Relaxed surfaces of Zr4N2B (C2/m)

Miller indices refer to the conventional cell with roughly a = 10.9 Å, b = 3.3 Å, c = 5.7 Å, beta = 100.0°. A slab's termination, or an adsorbate's site, needn't be the most stable one. Unless it was free, the lattice is the bulk crystal's, which may come from another functional.

A (31-1) slab (5 B, 10 N and 20 Zr atoms), relaxed in r2SCAN+rVV10:
35
Lattice="6.5669 0 0 -3.2193 6.6677 0 0 0 24.5563" pbc="T T F"
B -1.612 5.012 7.455
Zr 0.082 0.138 7.646
Zr 3.262 0.11 7.646
N 1.667 1.649 7.564
N 4.956 1.724 7.581
Zr -0.012 3.238 7.721
Zr 3.365 3.287 7.735
B 3.295 0.002 9.912
Zr 1.684 1.74 9.916
N 3.35 3.322 9.929
N 0.041 3.362 9.915
Zr -1.565 4.97 9.93
Zr 4.944 1.706 9.951
Zr 1.656 4.913 9.993
Zr 3.357 3.388 12.183
B 4.97 1.645 12.278
Zr 0.023 3.377 12.265
N -1.57 4.946 12.277
N 1.724 5.012 12.279
Zr 0.131 6.581 12.292
Zr 3.365 6.57 12.373
Zr 1.689 1.55 14.641
Zr 4.996 1.584 14.605
B 0.079 3.288 14.644
Zr -1.501 5.045 14.563
Zr 1.719 4.988 14.626
N -3.195 6.635 14.628
N 0.114 6.596 14.641
Zr 0.009 0.003 16.821
Zr 3.385 0.053 16.836
Zr 0.111 3.18 16.911
Zr 3.292 3.152 16.91
N 1.707 1.641 16.992
N 4.984 1.566 16.975
B 1.766 4.946 17.101

A (001) slab (3 B, 6 N and 12 Zr atoms), relaxed in r2SCAN+rVV10:
21
Lattice="3.3282 0 0 -1.6641 5.5445 0 0 0 30.3145" pbc="T T F"
Zr 0 4.931 7.621
N 1.664 3.659 8.213
Zr 0 2.082 8.912
B 1.664 0.526 9.543
Zr 1.664 4.548 10.303
N 0 2.996 10.955
Zr 1.664 1.657 11.652
Zr 0 3.93 13.089
N 1.664 2.571 13.769
Zr 0 1.057 14.498
B 0 5.06 15.157
Zr 1.664 3.519 15.816
N 0 2.005 16.546
Zr 1.664 0.646 17.226
Zr 0 2.919 18.663
N 1.664 1.581 19.36
Zr 0 0.028 20.011
B 0 4.05 20.772
Zr 1.664 2.495 21.402
N 0 0.917 22.101
Zr 0 5.189 22.694

A (101) slab (5 B, 10 N and 20 Zr atoms), relaxed in r2SCAN+rVV10:
35
Lattice="3.3282 0 0 0 13.2849 0 0 0 24.4255" pbc="T T F"
B 1.664 1.606 7.495
N 1.664 11.476 7.498
N 1.664 5.054 7.568
Zr 0 6.485 7.632
Zr 0 13.186 7.649
Zr 0 3.315 7.676
Zr 0 10.087 7.719
N 0 3.296 9.842
Zr 1.664 1.752 9.909
Zr 1.664 4.973 9.893
B 0 6.654 9.887
N 0 9.996 9.907
Zr 1.664 11.547 9.87
Zr 1.664 8.318 9.981
N 1.664 1.743 12.203
Zr 0 3.258 12.158
N 1.664 8.322 12.223
Zr 0 9.993 12.169
B 1.664 11.675 12.213
Zr 0 0.072 12.257
Zr 0 6.806 12.268
Zr 1.664 1.746 14.444
N 0 0.068 14.518
B 0 3.41 14.538
Zr 1.664 5.091 14.533
Zr 1.664 8.312 14.516
N 0 6.769 14.583
Zr 1.664 11.803 14.556
Zr 0 6.75 16.75
Zr 0 13.262 16.707
Zr 0 3.579 16.793
Zr 0 10.163 16.777
N 1.664 5.011 16.858
B 1.664 8.458 16.93
N 1.664 11.873 16.927

A (310) slab (5 B, 10 N and 20 Zr atoms), relaxed in r2SCAN+rVV10:
35
Lattice="5.6611 0 0 0.9483 7.4003 0 0 0 26.8199" pbc="T T F"
Zr 2.106 5.325 7.642
N 3.041 7.131 7.99
B 3.855 4.047 8.285
Zr 2.876 1.79 8.369
Zr 4.778 6.231 8.909
N 4.676 0.981 9.161
Zr 5.617 2.934 9.5
Zr 1.896 7.375 9.936
N 1.931 2.03 10.324
Zr 2.873 4.134 10.66
B 3.79 6.28 10.95
Zr 3.75 1.058 11.276
N 4.728 3.174 11.539
Zr 5.638 5.202 11.969
Zr 0.993 2.206 12.377
N 1.901 4.243 12.789
Zr 2.858 6.354 13.139
B 2.831 1.123 13.41
Zr 3.752 3.291 13.681
N 4.708 5.403 14.031
Zr 4.668 0.039 14.443
Zr 0.971 4.444 14.851
N 1.881 6.471 15.281
Zr 1.911 1.187 15.544
B 2.82 3.366 15.87
Zr 3.737 5.511 16.16
N 3.73 0.216 16.496
Zr 4.714 2.271 16.884
Zr 0.992 6.711 17.32
N 0.986 1.264 17.659
Zr 1.831 3.415 17.911
Zr 2.785 0.455 18.451
B 2.754 5.598 18.535
N 3.569 2.515 18.83
Zr 4.504 4.321 19.178

A (20-3) slab (6 B, 12 N and 24 Zr atoms), relaxed in r2SCAN+rVV10:
42
Lattice="3.3282 0 0 1.6641 16.6286 0 0 0 27.4537" pbc="T T F"
Zr 3.328 4.037 7.63
Zr 1.664 6.978 8.172
N 1.664 3.006 8.553
B 3.328 5.747 9.098
Zr 3.328 15.424 9.443
Zr 3.328 1.751 9.776
N 1.664 8.35 9.756
Zr 1.664 4.484 10.298
N 1.664 14.412 10.415
Zr 3.328 7.4 10.783
B 1.664 0.501 10.887
Zr 1.664 10.02 11.173
N 3.328 3.292 11.435
Zr 3.328 13.147 11.593
Zr 1.664 15.941 12.102
N 3.328 9.074 12.318
Zr 1.664 2.257 12.511
B 1.664 11.886 12.691
Zr 3.328 4.901 13.134
N 3.328 14.693 13.224
Zr 1.664 7.874 13.604
Zr 3.328 10.672 13.85
N 1.664 3.853 14.229
Zr 1.664 13.645 14.32
B 3.328 6.661 14.763
Zr 3.328 16.289 14.943
N 1.664 9.472 15.135
Zr 3.328 2.605 15.352
Zr 1.664 5.399 15.861
N 1.664 15.254 16.019
Zr 3.328 8.526 16.281
B 1.664 1.417 16.566
Zr 1.664 11.146 16.671
N 3.328 4.135 17.039
Zr 3.328 14.062 17.156
Zr 3.328 0.166 17.677
N 3.328 10.196 17.697
Zr 1.664 3.122 18.011
B 1.664 12.799 18.355
N 3.328 15.54 18.9
Zr 3.328 11.568 19.282
Zr 1.664 14.509 19.824

A (51-2) slab (7 B, 14 N and 28 Zr atoms), relaxed in r2SCAN+rVV10:
49
Lattice="7.4041 0 0 2.1072 8.4802 0 0 0 26.0724" pbc="T T F"
Zr 7.152 7.58 7.549
N 5.211 6.808 7.867
B 8.109 5.595 7.988
Zr 3.083 6.233 8.073
Zr 5.887 4.878 8.461
N 3.652 4.239 8.565
Zr 1.544 3.565 8.903
Zr 4.332 2.14 9.206
N 2.254 1.432 9.403
Zr 7.518 0.681 9.642
B 7.337 8.442 9.623
Zr 5.065 7.849 9.871
N 2.928 7.046 10.095
Zr 8.194 6.319 10.382
Zr 3.649 4.899 10.84
N 1.522 4.196 11.013
Zr 6.761 3.437 11.317
B 4.483 2.748 11.392
Zr 2.202 2.088 11.599
N 7.443 1.336 11.773
Zr 5.327 0.627 12.004
Zr 2.892 7.678 12.393
N 8.173 6.963 12.605
Zr 5.998 6.239 12.901
B 3.732 5.554 13.036
Zr 1.467 4.868 13.171
N 6.696 4.145 13.467
Zr 4.573 3.429 13.68
Zr 7.435 2 14.069
N 5.319 1.291 14.3
Zr 3.156 0.539 14.474
B 2.982 8.36 14.68
Zr 8.108 7.671 14.756
N 5.943 6.912 15.059
Zr 3.816 6.209 15.232
Zr 6.675 4.789 15.69
N 4.537 4.062 15.977
Zr 2.4 3.259 16.201
Zr 5.244 1.947 16.43
B 7.532 2.665 16.449
N 3.104 1.196 16.669
Zr 1.026 0.487 16.866
Zr 5.921 7.543 17.169
N 3.813 6.868 17.507
Zr 1.577 6.23 17.612
Zr 4.382 4.874 17.999
B 6.76 5.513 18.085
N 2.254 4.3 18.205
Zr 7.717 3.527 18.523

A (20-1) slab (4 B, 8 N and 16 Zr atoms), relaxed in r2SCAN+rVV10:
28
Lattice="3.3282 0 0 1.6641 7.2147 0 0 0 31.0676" pbc="T T F"
Zr 3.328 2.442 7.635
N 3.328 4.446 8.307
Zr 3.328 6.623 8.667
B 1.664 1.825 9.024
Zr 1.664 4.133 9.658
N 1.664 6.377 10.108
Zr 3.328 1.332 10.714
Zr 3.328 6.04 11.818
N 1.664 0.985 12.354
Zr 1.664 3.216 12.937
B 1.664 5.543 13.39
Zr 3.328 0.666 13.833
N 3.328 2.893 14.437
Zr 3.328 5.066 14.998
Zr 1.664 2.51 16.07
N 1.664 4.684 16.63
Zr 1.664 6.91 17.235
B 3.328 2.034 17.677
Zr 3.328 4.361 18.131
N 3.328 6.592 18.714
Zr 1.664 1.536 19.249
Zr 1.664 6.245 20.354
N 3.328 1.2 20.96
Zr 3.328 3.444 21.41
B 3.328 5.752 22.044
Zr 1.664 0.954 22.4
N 1.664 3.13 22.761
Zr 1.664 5.135 23.433

A (31-2) slab (6 B, 12 N and 24 Zr atoms), relaxed in r2SCAN+rVV10:
42
Lattice="7.4041 0 0 -2.3049 7.0959 0 0 0 26.1278" pbc="T T F"
Zr 4.4 1.949 7.535
N 1.915 7.005 7.818
B 2.215 2.277 8.008
Zr 2.079 4.764 8.004
Zr -0.05 7.044 8.607
N 0.023 4.697 8.691
Zr 0.028 2.513 8.913
N 5.185 2.424 9.542
Zr 5.258 4.661 9.467
Zr 5.19 0.111 9.897
B 2.955 4.862 10.069
Zr 3.001 2.506 10.358
N 3.026 0.176 10.628
Zr 0.694 4.986 10.883
Zr 0.835 0.176 11.43
N -1.517 5.016 11.573
Zr 5.876 2.672 11.843
B 5.979 0.324 12.104
Zr 3.769 5.068 12.309
N 3.767 2.727 12.563
Zr 3.688 0.471 12.747
Zr 1.609 2.771 13.381
N 1.53 0.515 13.564
Zr -0.777 5.27 13.818
B -0.683 2.918 14.024
Zr 6.825 0.57 14.285
N 4.509 5.322 14.555
Zr 4.462 3.066 14.697
Zr 2.298 5.352 15.245
N 2.271 3.066 15.5
Zr 2.296 0.736 15.77
B 0.037 5.476 16.059
Zr 0.107 3.131 16.231
N 0.112 0.818 16.586
Zr 5.139 5.677 16.661
Zr 5.269 0.729 17.215
N 2.969 5.64 17.437
Zr 3.042 3.294 17.521
B 3.082 0.965 18.119
Zr 0.913 5.574 18.124
N 1.077 3.333 18.31
Zr 0.897 1.293 18.593

A (10-1) slab (4 B, 8 N and 16 Zr atoms), relaxed in r2SCAN+rVV10:
28
Lattice="3.3282 0 0 0 11.556 0 0 0 25.6554" pbc="T T F"
Zr 1.664 10.603 7.633
Zr 0 2.048 7.704
N 0 9.728 8.702
B 1.664 0.972 8.811
N 0 3.652 9.053
Zr 1.664 8.665 10.111
Zr 1.664 2.872 10.216
Zr 0 5.527 10.182
Zr 0 11.466 10.191
B 0 7.609 11.394
N 1.664 4.768 11.469
N 1.664 10.457 11.499
Zr 1.664 6.588 12.73
Zr 0 9.604 12.727
Zr 1.664 0.784 12.928
Zr 0 3.8 12.926
N 0 5.62 14.186
N 0 11.487 14.156
B 1.664 2.78 14.262
Zr 0 7.516 15.439
Zr 0 1.723 15.545
Zr 1.664 4.862 15.473
Zr 1.664 10.478 15.464
N 1.664 6.736 16.603
B 0 9.417 16.845
N 1.664 0.66 16.954
Zr 1.664 8.34 17.951
Zr 0 11.341 18.023

A (40-3) slab (7 B, 14 N and 28 Zr atoms), relaxed in r2SCAN+rVV10:
49
Lattice="3.3282 0 0 1.6641 18.4511 0 0 0 27.9562" pbc="T T F"
Zr 3.328 2.289 7.683
Zr 3.328 17.736 8.03
N 3.328 4.075 8.792
B 1.664 1.363 8.917
N 1.664 17.011 9.207
Zr 1.664 9.241 9.367
Zr 3.328 6.085 9.656
Zr 1.664 3.449 10.048
Zr 3.328 0.492 10.429
N 1.664 11.011 10.486
B 3.328 8.334 10.586
Zr 3.328 16.15 10.757
N 1.664 5.514 11.016
Zr 1.664 13.038 11.313
Zr 3.328 10.412 11.743
N 3.328 18.113 11.866
Zr 1.664 7.465 12.117
B 1.664 15.285 12.182
Zr 3.328 4.776 12.579
N 3.328 12.487 12.691
Zr 1.664 1.721 12.977
Zr 1.664 17.454 13.213
N 3.328 6.757 13.615
Zr 3.328 14.485 13.665
B 1.664 3.901 13.978
N 3.328 1.046 14.341
Zr 1.664 11.768 14.291
Zr 3.328 8.8 14.743
Zr 1.664 6.082 14.979
N 1.664 13.767 15.265
Zr 3.328 3.027 15.377
Zr 1.664 0.338 15.84
B 3.328 10.968 15.774
N 1.664 8.141 16.09
Zr 1.664 15.842 16.213
Zr 3.328 13.215 16.643
N 1.664 2.289 16.94
Zr 1.664 10.104 17.199
B 1.664 17.92 17.37
Zr 3.328 7.311 17.527
N 3.328 15.242 17.47
Zr 1.664 4.353 17.908
Zr 3.328 1.718 18.3
Zr 3.328 17.013 18.59
N 3.328 9.243 18.749
B 1.664 6.439 19.039
N 3.328 3.727 19.164
Zr 1.664 8.518 19.927
Zr 3.328 5.514 20.274
